Relaxed structures from a DFT study of the aqueous cleavage of the Ge-N bond of Ge(OH)3-NHGe(OH)3 (a cluster model of the oxidised surface of a nitride of Ge) by H3PO4; 3 further explicit waters

They can include metastable forms and fragments. Learned potentials proposed many of the starting structures.

The reactants' complex (2 Ge, 16 H, 1 N, 13 O and 1 P atoms, singlet), relaxed in B3LYP-D4 in a continuum of water:
33
pbc="F F F"
O -2.237 1.746 1.467
Ge -0.856 1.647 0.396
O 0.601 1.281 1.335
O -0.867 3.142 -0.509
N -1.14 0.121 -0.776
Ge 0.065 -0.368 -2.217
O 1.454 0.715 -2.219
O 0.465 -2.062 -1.983
O -0.743 -0.058 -3.748
O -1.043 -1.999 1.054
P 0.36 -2.205 1.571
O 0.48 -3.553 2.418
O 0.697 -1.094 2.666
O 1.437 -2.265 0.516
O 2.667 0.106 0.071
O 0.989 3.393 -2.392
O -2.765 -0.608 2.597
H -2.456 0.877 1.916
H 1.402 1.004 0.812
H -0.139 3.252 -1.188
H -2.079 0.227 -1.188
H 2.038 0.542 -1.429
H 0.844 -2.216 -1.069
H -1.527 -0.616 -3.892
H -3.665 -0.912 2.404
H -0.221 -3.681 3.08
H 0.607 -0.173 2.302
H 3.6 0.162 0.325
H 2.36 -0.818 0.266
H 1.254 2.442 -2.403
H -1.191 -0.717 -0.134
H 1.779 3.876 -2.103
H -2.169 -1.191 2.057

The products' complex (2 Ge, 16 H, 1 N, 13 O and 1 P atoms, singlet), relaxed in B3LYP-D4 in a continuum of water:
33
pbc="F F F"
O 1.051 -3.875 3.184
Ge 0.579 -2.45 2.253
O -1.158 -2.225 2.322
O 1.602 -1.092 2.66
N 1.035 -3.049 0.469
Ge 0.756 0.148 -1.632
O 0.066 1.349 -2.727
O -0.223 -1.312 -1.411
O 2.365 -0.315 -2.184
O 0.601 1.313 2.381
P 0.252 1.748 0.988
O -1.209 1.687 0.603
O 0.818 3.217 0.779
O 1.107 0.85 -0.028
O 0.837 3.91 -1.771
O -2.17 -0.761 0.335
O -2.312 2.097 -1.829
H 1.055 -3.719 4.143
H -1.542 -1.657 1.594
H 1.181 -0.183 2.538
H 2.052 -3.024 0.321
H -0.887 1.566 -2.497
H -1.038 -1.139 -0.861
H 2.379 -0.599 -3.113
H -3.025 1.446 -1.91
H 0.792 3.534 -0.178
H 0.722 -4.016 0.317
H 0.612 3.064 -2.219
H 0.122 4.52 -2.012
H -3.124 -0.78 0.167
H -1.914 0.193 0.483
H 0.59 -2.446 -0.264
H -1.974 2 -0.901

An intermediate (2 Ge, 16 H, 1 N, 13 O and 1 P atoms, singlet), relaxed in B3LYP-D4 in a continuum of water:
33
pbc="F F F"
O -2.361 1.19 -0.498
Ge -0.985 2.148 -1.085
O 0 2.858 0.181
O -1.519 3.567 -1.996
N 0.023 0.957 -2.176
Ge 0.314 -1.035 -1.593
O -1.494 -1.128 -1.57
O 0.603 -2.754 -0.973
O 1.256 -1.163 -3.114
O -0.132 -1.109 1.824
P 1.143 -0.315 1.387
O 2.368 -1.135 1.9
O 1.178 1.088 1.902
O 1.209 -0.314 -0.175
O -0.737 2.046 3.636
O -2.225 0.305 2.127
O 2.689 -3.309 0.584
H -2.26 0.266 -0.848
H 0.423 2.204 0.796
H -2.167 3.352 -2.687
H 0.957 1.362 -2.315
H -1.792 -1.981 -1.214
H 0.274 -3.432 -1.583
H 1.665 -2.041 -3.184
H -1.004 -0.553 1.93
H 2.548 -2.018 1.4
H -0.408 0.936 -3.11
H -0.847 2.99 3.448
H 0.021 1.76 3.073
H -1.854 1.017 2.703
H -2.348 0.723 1.244
H 3.509 -3.304 0.065
H 1.952 -3.179 -0.076

An intermediate (2 Ge, 16 H, 1 N, 13 O and 1 P atoms, singlet), relaxed in B3LYP-D4 in a continuum of water:
33
pbc="F F F"
O -2.373 1.475 -0.576
Ge -1.008 2.593 -0.804
O -0.312 3.217 0.672
O -1.502 4.054 -1.668
N 0.255 1.594 -1.835
Ge 0.679 -0.33 -1.291
O -1.054 -0.736 -1.505
O 1.132 -2.212 -0.855
O 1.892 -0.343 -2.593
O -0.43 -0.763 1.95
P 0.919 0.095 1.86
O 2.022 -0.724 2.466
O 0.669 1.474 2.412
O 1.218 0.283 0.302
O -1.04 -2.944 0.396
O -2.664 0.579 2.007
O 3.135 -2.409 0.737
H -2.112 0.584 -0.921
H 0.044 2.529 1.314
H -1.979 3.863 -2.493
H 1.146 2.109 -1.84
H -1.313 -1.574 -1.075
H 0.383 -2.677 -0.374
H 2.302 -1.218 -2.689
H -1.282 -0.215 1.983
H 2.809 -1.768 1.432
H -0.062 1.588 -2.814
H -0.895 -2.308 1.133
H -1.224 -3.809 0.793
H -2.616 1.31 2.643
H -2.657 1.008 1.119
H 3.948 -2.019 0.38
H 1.969 -2.306 -0.265
